Relaxed structures: amorphous Ga29In29Si29Zn13 oxide

A learned potential made each cell by melting and quenching, and DFT then relaxed it at 0 K.

A cell of the glass, with its volume free (Ga11In11O60Si11Zn5), relaxed in r2SCAN+rVV10:
98
Lattice="10.5858 0 0 0 10.5858 0 0 0 10.5858" pbc="T T T"
O 5.167 2.558 0.051
O 1.699 8.383 0.314
O 1.234 5.707 0.539
O 0.206 3.277 0.563
O 8.011 1.965 1.044
O 0.467 0.236 1.125
O 7.453 7.149 1.067
In 6.477 9.017 1.103
Si 7.145 5.575 1.242
O 2.733 2.54 1.383
O 9.96 8.126 1.533
O 3.171 10.511 1.542
Ga 1.577 4.144 1.689
O 5.646 5.369 1.805
Ga 0.839 7.064 1.762
O 8.146 10 1.836
In 4.587 3.525 1.945
Zn 3.873 6.457 1.93
O 4.597 8.292 1.855
Zn 9.383 3.112 1.967
O 8.33 5.003 2.286
O 3.09 4.817 2.523
O 5.577 10.436 2.536
In 1.673 1.168 2.602
Si 4.133 9.708 2.608
O 2.325 7.466 2.719
Ga 9.062 8.813 3.002
In 7.275 0.953 3.122
O 0.696 3.087 3.077
O 0.07 5.93 3.09
O 5.843 2.592 3.215
Si 9.128 5.807 3.514
O 8.652 2.452 3.697
O 8.31 7.205 3.875
O 3.309 9.65 4.004
O 0.027 8.906 4.194
O 3.262 1.797 4.326
O 8.633 10.281 4.325
O 0.634 0.793 4.534
In 1.868 8.014 4.572
Ga 5.115 2.241 4.848
O 8.989 4.844 4.806
Si 8.483 3.318 5.038
Si 10.103 10.252 5.002
In 1.003 2.866 5.149
O 6.15 0.715 5.198
O 6.123 8.652 5.171
Ga 2.941 0.372 5.475
Ga 7.174 7.202 5.536
O 6.995 3.287 5.626
O 2.102 4.47 5.835
O 6.113 5.746 5.84
O 0.594 6.735 6.022
O 3.113 7.003 6.013
Si 5.867 9.957 6.079
O 9.553 2.722 6.167
O 1.9 9.587 6.255
O 4.817 3.246 6.364
Si 1.92 5.95 6.51
O 9.986 10.081 6.632
O 4.289 10.185 6.558
O 2.082 1.758 6.743
Si 6.131 4.376 6.717
O 8.375 7.337 6.884
Ga 3.211 8.549 7.194
In 10.237 8.023 7.45
O 6.637 9.792 7.516
In 3.159 3.599 7.59
O 7.521 4.412 7.721
In 0.938 0.341 7.826
Ga 8.87 3.1 7.924
O 5.015 4.776 8.075
O 2.164 5.505 8.076
O 4.735 8.08 8.069
O 1.73 8.06 8.298
Zn 8.208 6.082 8.445
O 10.306 4.068 8.591
Si 6.246 8.877 8.819
O 7.811 1.955 8.946
Ga 4.953 6.387 8.894
O 10.44 1.625 9.096
O 6.624 7.228 9.119
O 9.909 6.84 9.159
O 2.177 2.931 9.33
O 10.351 9.664 9.5
Si 0.53 3.062 9.568
Ga 1.731 6.627 9.57
O 2.211 10.564 9.564
O 7.657 9.342 9.811
O 5.211 9.587 10.003
O 3.671 6.618 10.215
In 8.863 0.496 10.291
Ga 6.964 2.872 10.314
In 3.493 1.362 10.445
O 7.354 4.677 10.486
Zn 8.989 7.886 10.457
Zn 3.632 8.586 10.537
Si 1.027 9.824 10.553

A cell of the glass, with its volume free (Ga11In11O60Si11Zn5), relaxed in r2SCAN+rVV10:
98
Lattice="10.6948 0 0 0 10.6948 0 0 0 10.6948" pbc="T T T"
O 9.181 1.047 0.112
Zn 5.054 2.773 0.216
In 2.285 4.675 0.184
Ga 4.332 8.147 0.39
O 0.975 8.428 0.358
O 5.962 4.472 0.535
In 7.309 0.123 0.568
In 9.744 6.277 0.563
O 3.132 2.66 0.709
Si 10.568 1.632 0.786
O 1.054 0.512 0.861
O 5.861 9.296 0.886
O 3.323 9.83 0.869
O 5.647 1.227 1.188
O 0.701 5.454 1.407
O 8.662 4.537 1.568
O 5.042 7.065 1.698
Ga 1.591 9.48 1.72
O 3.35 4.941 2.018
Ga 4.683 10.583 1.991
O 8.688 7.249 2.139
O 10.317 2.377 2.227
Ga 5.215 5.238 2.239
Si 9.008 3.291 2.522
In 6.751 8.145 2.533
O 7.692 10.25 2.558
O 7.812 2.203 2.656
Zn 3.398 2.887 2.731
O 2.251 7.878 2.712
In 1.805 5.853 3.086
O 5.189 3.566 3.237
Ga 8.269 5.77 3.184
O 3.616 0.883 3.413
O 6.488 6.005 3.393
O 5.007 9.24 3.368
O 1.321 10.253 3.393
Si 7.894 0.821 3.544
O 9.028 4.171 3.927
Ga 3.553 8.18 3.913
O 2.053 3.547 3.981
O 9.284 0.731 4.296
Si 2.474 0.123 4.352
O 6.633 1.022 4.59
O 3.6 6.545 4.773
O 7.194 8.681 4.774
O 0.683 5.592 4.892
In 5.855 3.031 5.06
Si 1.269 4.087 5.24
O 8.401 6.327 5.159
O 3.259 9.587 5.198
In 5.589 10.052 5.229
Ga 10.543 1.35 5.341
O 1.715 0.974 5.549
O 10.643 3.183 5.679
Ga 9.228 4.665 5.738
Si 7.37 7.432 5.785
Si 4.496 6.073 6.053
O 5.837 6.945 6.078
O 4.795 4.508 6.22
O 7.696 3.608 6.345
O 4.697 1.844 6.419
O 2.09 4.362 6.626
O 10.278 0.434 6.908
O 9.93 5.367 7.289
O 7.846 7.874 7.285
O 5.375 9.833 7.259
O 3.656 6.6 7.431
In 1.227 6.084 7.531
Ga 1.308 0.441 7.573
In 3.566 3.188 7.617
O 7.25 1.356 7.724
Si 7.802 2.889 7.816
Ga 5.421 0.885 7.865
Zn 3.439 8.818 7.923
O 1.669 2.181 8.302
O 9.334 2.649 8.308
Zn 8.832 6.591 8.292
O 1.509 8 8.274
O 2.847 10.553 8.359
Zn 6.491 8.645 8.517
In 9.099 0.335 8.641
Ga 0.259 3.362 8.83
O 6.916 3.592 8.969
O 5.841 5.958 9.013
O 3.694 4.615 9.112
Si 4.218 6.246 9.054
O 0.267 10.118 9.084
O 4.548 1.798 9.199
O 4.744 8.084 9.193
O 0.89 5.022 9.282
O 7.594 9.916 9.426
O 9.916 7.588 9.533
Si 0.526 8.562 9.514
Si 6.757 4.942 9.886
O 8.184 5.687 9.923
In 2.683 0.998 10.191
O 3.253 6.656 10.331
O 0.445 2.814 10.563

A cell of the glass, with its volume free (Ga11In11O60Si11Zn5), relaxed in r2SCAN+rVV10:
98
Lattice="10.7835 0 0 0 10.7835 0 0 0 10.7835" pbc="T T T"
O 4.192 2.866 0.329
Ga 2.796 8.741 0.267
O 1.694 4.718 0.351
Zn 1.863 2.776 0.5
Ga 9.404 8.945 0.542
In 4.07 0.767 0.742
O 2.939 6.949 0.658
O 5.812 7.736 0.765
O 10.33 10.477 0.945
O 7.766 9.338 1.288
O 6.62 4.907 1.405
O 9.482 7.298 1.446
Si 2.23 5.748 1.484
O 7.836 1.211 1.563
O 3.465 9.71 1.599
Zn 4.896 3.869 1.899
In 7.38 6.866 1.932
O 2.454 1.69 1.955
Si 7.395 10.623 2.269
O 3.388 5.1 2.433
O 0.972 6.173 2.427
Zn 4.948 8.466 2.427
O 5.814 10.43 2.557
Si 10.604 7.292 2.718
O 0.609 8.736 2.65
In 10.331 10.682 3.047
O 5.512 2.371 3.062
Si 1.961 1.818 3.517
O 0.355 1.66 3.612
O 6.206 7.223 3.562
O 8.286 10.503 3.652
O 9.618 7.126 3.967
O 4.014 8.903 4.091
In 4.657 0.283 4.152
O 2.563 3.088 4.239
O 2.612 0.468 4.26
In 1.992 9.156 4.319
Si 5.965 3.012 4.472
O 5.3 4.48 4.571
In 3.132 4.988 4.551
O 7.529 2.999 4.959
O 0.102 9.937 5.038
Ga 6.073 6.152 5.098
O 1.42 7.351 5.116
O 7.756 5.522 5.399
O 5.209 1.943 5.492
O 10.013 4.179 5.551
O 4.114 6.533 5.581
O 5.757 10.047 5.607
Si 8.398 4.139 5.817
In 10.197 7.958 5.768
Ga 4.782 8.431 5.779
In 7.703 10.642 5.756
Zn 0.2 0.726 6.199
O 1.768 5.047 6.181
O 9.121 1.145 6.454
Si 0.538 4.038 6.514
O 1.011 2.501 6.614
O 6.236 7.439 6.6
O 8.451 8.898 6.559
Ga 2.34 6.961 6.735
O 3.207 8.728 6.736
Si 5.201 1.704 7.147
O 3.841 0.889 7.449
O 6.649 1.029 7.482
O 8.297 3.795 7.458
O 0.568 7.875 7.521
Si 7.561 7.87 7.507
O 8.69 6.71 7.648
Ga 8.244 1.968 7.844
O 5.19 3.162 7.79
O 0.974 0.104 7.946
O 0.112 4.544 8.06
In 2.904 9.914 8.348
In 2.075 1.952 8.368
O 2.71 6.455 8.522
Ga 9.322 5.385 8.718
O 2.797 3.804 8.884
O 7.016 8.508 8.872
Si 0.247 7.953 9.1
Ga 1.548 5.177 9.26
O 8.709 1.169 9.43
Ga 4.561 3.608 9.428
O 9.754 8.911 9.521
O 0.033 6.438 9.672
Zn 4.265 6.734 9.701
O 4.191 8.722 9.674
In 10.688 0.389 9.788
O 5.465 5.227 9.821
O 1.45 8.802 9.826
O 2.76 0.488 9.947
O 0.632 2.3 9.925
O 6.741 3.073 10.169
O 8.229 5.322 10.164
Ga 5.99 9.085 10.256
O 5.888 0.162 10.484
Ga 7.314 1.384 10.619
Si 6.846 4.642 10.582

A cell of the glass, with its volume free (Ga11In11O60Si11Zn5), relaxed in r2SCAN+rVV10:
98
Lattice="10.7808 0 0 0 10.7808 0 0 0 10.7808" pbc="T T T"
Zn 6.305 2.979 0.108
Ga 2.993 7.584 0.114
Si 10.181 0.933 0.214
O 8.602 0.548 0.412
O 7.519 4.296 0.45
In 3.279 3.118 0.524
O 10.76 5.171 0.549
O 8.577 6.617 0.559
O 10.378 2.479 0.656
Si 10.198 6.694 0.688
Si 7.691 10.089 0.932
O 4.975 1.872 1.067
O 0.245 0 1.315
O 3.783 4.836 1.541
O 6.356 10.517 1.819
O 1.968 2.543 2.007
Zn 7.769 5.39 2.013
O 3.102 7.359 1.98
O 10.716 7.453 2.002
Si 5.085 0.68 2.161
Ga 10.448 9.208 2.173
O 8.604 9.445 2.159
In 0.373 3.929 2.255
O 3.706 10.565 2.357
Si 3.046 5.781 2.616
In 1.765 0.671 2.751
O 9.406 4.851 3.104
O 1.599 5.319 3.084
Zn 3.886 8.729 3.076
O 6.293 4.755 3.171
O 7.569 6.912 3.365
O 5.337 1.355 3.617
Zn 7.361 8.846 3.561
O 0.81 9.728 3.61
Ga 5.968 3.151 3.866
O 3.903 6.044 4.001
O 5.435 8.318 4.112
O 7.704 2.458 4.23
Ga 5.84 6.347 4.18
O 10.636 2.66 4.399
Ga 9.08 3.635 4.468
Ga 8.996 6.462 4.555
O 2.043 1.481 4.7
O 10.04 7.991 4.712
O 4.681 3.289 5.118
Si 0.336 9.118 5.079
O 7.502 9.961 5.148
In 3.992 1.388 5.461
Si 1.086 2.574 5.476
O 3.529 10.092 5.483
O 9.061 4.942 5.715
In 7.502 1.149 5.809
In 3.65 4.914 5.826
O 1.805 3.946 5.866
O 5.58 5.804 5.946
O 7.835 7.162 5.915
O 1.581 8.518 5.918
O 10.338 10.286 5.933
In 5.502 9.236 6.059
O 5.644 0.665 6.599
In 8.549 8.879 6.679
Si 2.724 9.345 6.739
In 7.382 5.376 6.937
O 0.683 1.898 6.975
O 7.203 3.112 7.019
O 3.536 2.303 7.351
O 8.822 1.17 7.521
O 3.916 8.526 7.451
Ga 10.662 0.209 7.681
O 6.747 9.019 7.671
O 1.923 10.331 7.822
O 3.356 5.473 7.891
O 0.855 6.601 8.015
O 10.084 8.846 8.042
Ga 1.968 2.482 8.237
Si 8.069 2.477 8.264
In 5.112 1.652 8.469
O 9.04 6.396 8.561
Si 1.918 5.588 8.693
Si 10.339 7.372 8.684
O 6.497 5.633 8.803
O 8.93 3.682 8.896
O 1.288 4.074 8.882
O 6.962 1.903 9.341
Ga 4.716 5.508 9.308
In 5.626 8.859 9.332
O 4.556 10.659 9.415
O 10.694 0.659 9.486
Ga 2.7 10.587 9.595
O 4.656 3.682 9.788
O 2.451 1.662 9.854
Ga 7.996 5.502 9.906
Zn 10.449 3.776 10.005
O 2.366 6.017 10.175
O 4.691 7.202 10.156
O 10.728 7.615 10.235
O 7.224 9.098 10.587
O 2.366 9.251 10.729

A cell of the glass, with its volume free (Ga11In11O60Si11Zn5), relaxed in r2SCAN+rVV10:
98
Lattice="10.8279 0 0 0 10.8279 0 0 0 10.8279" pbc="T T T"
Si 1.955 8.445 0.042
O 7.336 0.311 0.459
Si 7.054 3.818 0.59
In 10.502 4.865 0.613
O 2.536 7.125 0.744
O 8.263 2.766 0.808
O 3.652 0.885 0.859
O 5.185 6.778 0.858
O 1.15 9.572 0.865
O 2.693 3.4 1.029
O 5.767 9.183 0.977
O 7.664 5.232 1.17
O 5.659 3.437 1.275
O 10.562 6.77 1.326
In 4.22 4.943 1.351
Si 8.148 1.311 1.486
In 5.417 0.27 1.75
Si 2.912 1.977 1.829
O 9.574 0.903 1.996
Si 5.441 7.932 1.983
O 1.423 1.494 2.343
In 0.141 10.373 2.378
O 10.561 4.152 2.612
Zn 2.364 7.175 2.613
O 6.996 1.423 2.67
Si 10.172 7.304 2.767
O 9.504 8.811 2.8
Ga 7.262 5.779 2.905
O 4.114 8.186 2.91
O 6.753 7.684 2.977
O 3.862 2.066 3.129
O 2.947 5.383 3.14
O 5.39 5.56 3.123
Ga 0.631 2.791 3.423
O 9.034 6.403 3.577
O 0.776 7.549 3.626
O 5.49 10.345 3.743
O 7.361 4.438 4.237
Si 4.187 5.49 4.189
Ga 6.604 0.824 4.403
In 8.084 8.66 4.408
O 0.343 10.543 4.455
O 10.052 2.385 4.608
In 9.32 4.374 4.647
O 1.797 3.361 4.811
O 8.185 10.768 4.769
Ga 3.679 2.473 4.914
In 4.73 8.743 4.882
Ga 9.79 0.684 5.212
O 4.357 4.205 5.174
O 4.158 6.72 5.274
O 5.596 1.944 5.402
In 0.901 8.756 5.366
O 2.826 9.495 5.525
O 9.671 8.115 5.739
O 10.52 5.525 5.922
O 6.593 8.597 5.905
In 6.447 3.724 6
O 2.869 1.332 6.174
Ga 1.159 4.332 6.266
O 8.362 3.849 6.746
Si 3.212 10.623 6.676
Si 10.178 6.938 6.769
O 4.76 10.31 6.874
O 10.194 0.352 7.023
Zn 4.04 5.878 7.034
O 0.901 7.432 7.054
O 7.562 0.417 7.448
O 0.188 3.256 7.407
O 2.318 5.04 7.437
Ga 6.46 9.79 7.355
O 5.317 4.443 7.584
In 1.099 1.478 7.718
O 2.211 10.521 7.96
O 9.333 6.902 8.112
Si 8.984 0.468 8.211
Ga 9.33 3.563 8.298
O 3.544 7.112 8.436
Ga 1.794 6.492 8.64
O 9.345 1.839 8.966
Si 5.605 4.781 9.134
O 6.24 9.24 9.09
O 6.207 6.287 9.21
O 9.105 10.045 9.24
O 2.271 2.009 9.362
O 0.991 7.917 9.641
Zn 9.963 8.274 9.555
Zn 8.102 6.283 9.728
O 6.747 3.831 9.786
O 9.307 4.711 9.751
In 4.841 7.859 9.844
Zn 2.917 0.25 9.909
Ga 2.521 3.721 9.934
O 4.177 4.625 9.946
O 1.28 5.056 9.948
O 3.269 9.249 10.273
Ga 7.55 9.514 10.402
O 8.412 7.942 10.692

A cell of the glass, with its volume free (Ga11In11O60Si11Zn5), relaxed in r2SCAN+rVV10:
98
Lattice="10.7225 0 0 0 10.7225 0 0 0 10.7225" pbc="T T T"
O 0.169 5.026 0.041
O 6.877 3.326 0.059
O 2.251 7.215 0.098
O 4.614 4.627 0.486
O 2.86 9.907 0.635
O 7.211 6.177 0.699
In 9.382 6.271 0.962
Zn 3.385 6.044 1.091
O 2.507 2.644 1.189
Ga 1.023 3.887 1.172
In 1.105 8.642 1.18
O 0.333 10.638 1.233
Zn 2.032 0.736 1.343
O 8.238 0.111 1.383
O 4.689 7.435 1.476
O 5.76 0.537 1.645
In 6.632 4.425 1.845
O 10.565 2.732 2.012
O 8.759 4.627 2.043
Ga 9.778 0.723 2.228
O 2.021 5.094 2.235
O 6.683 8.814 2.167
O 0.063 7.103 2.27
Si 6.972 10.454 2.361
Si 5.344 8.106 2.776
Ga 3.379 2.624 2.921
Si 9.349 3.399 2.913
O 8.205 2.241 2.959
O 5.096 3.285 3.125
O 3.159 0.827 3.159
O 1.859 9.293 3.237
O 4.487 9.191 3.611
O 9.561 8.991 3.793
Si 3.151 10.074 3.833
Si 2.122 5.069 3.879
O 5.775 6.965 3.885
O 10.194 0.918 4.015
O 7.046 4.412 4.043
O 7.185 10.539 3.985
O 3.32 6.194 4.136
Ga 10.424 7.256 4.065
O 2.476 3.53 4.205
O 9.747 3.908 4.379
Si 5.784 3.561 4.614
O 0.875 5.702 4.684
O 8.747 6.76 4.741
In 0.428 9.947 4.717
Si 4.721 6.264 4.928
In 8.283 1.42 4.972
Ga 8.476 4.998 5.126
In 7.997 8.804 5.117
O 5.009 4.741 5.437
O 6.079 2.289 5.54
O 2.834 10.2 5.455
O 0.635 8.015 5.588
O 4.767 7.055 6.332
Ga 1.329 6.488 6.415
O 8.707 10.499 6.351
O 8.761 2.632 6.535
O 0.507 0.114 6.65
O 2.465 4.762 6.681
O 7.833 5.228 6.834
O 7.028 8.511 6.921
Ga 2.278 0.499 6.959
O 5.081 10.484 7.032
O 2.996 2.166 7.203
In 3.845 8.736 7.3
O 0.53 2.95 7.397
Zn 6.796 6.722 7.45
In 5.288 1.825 7.547
Si 9.853 10.577 7.503
Si 2.033 3.482 7.577
Zn 4.104 5.464 7.65
O 0.138 5.938 7.747
Si 9.695 2.605 7.832
O 2.595 7.075 7.773
Ga 9.18 5.322 8.112
Ga 6.523 9.848 8.144
O 5.049 3.755 8.343
O 9.854 9.171 8.29
O 2.602 10.109 8.365
O 9.755 1.11 8.518
O 6.924 0.884 8.646
O 9.198 3.7 8.905
O 8.487 6.823 8.924
O 5.624 6.246 8.973
O 2.304 4.001 9.137
O 5.02 9.062 9.282
In 1.399 6.089 9.394
Si 9.022 8.307 9.375
O 7.593 9.049 9.714
O 4.468 1.347 9.797
Ga 5.912 4.571 9.775
Ga 3.716 10.348 9.854
Zn 3.659 3.064 10.252
In 6.075 7.694 10.544
In 6.62 1.272 10.644
O 10.034 7.992 10.598
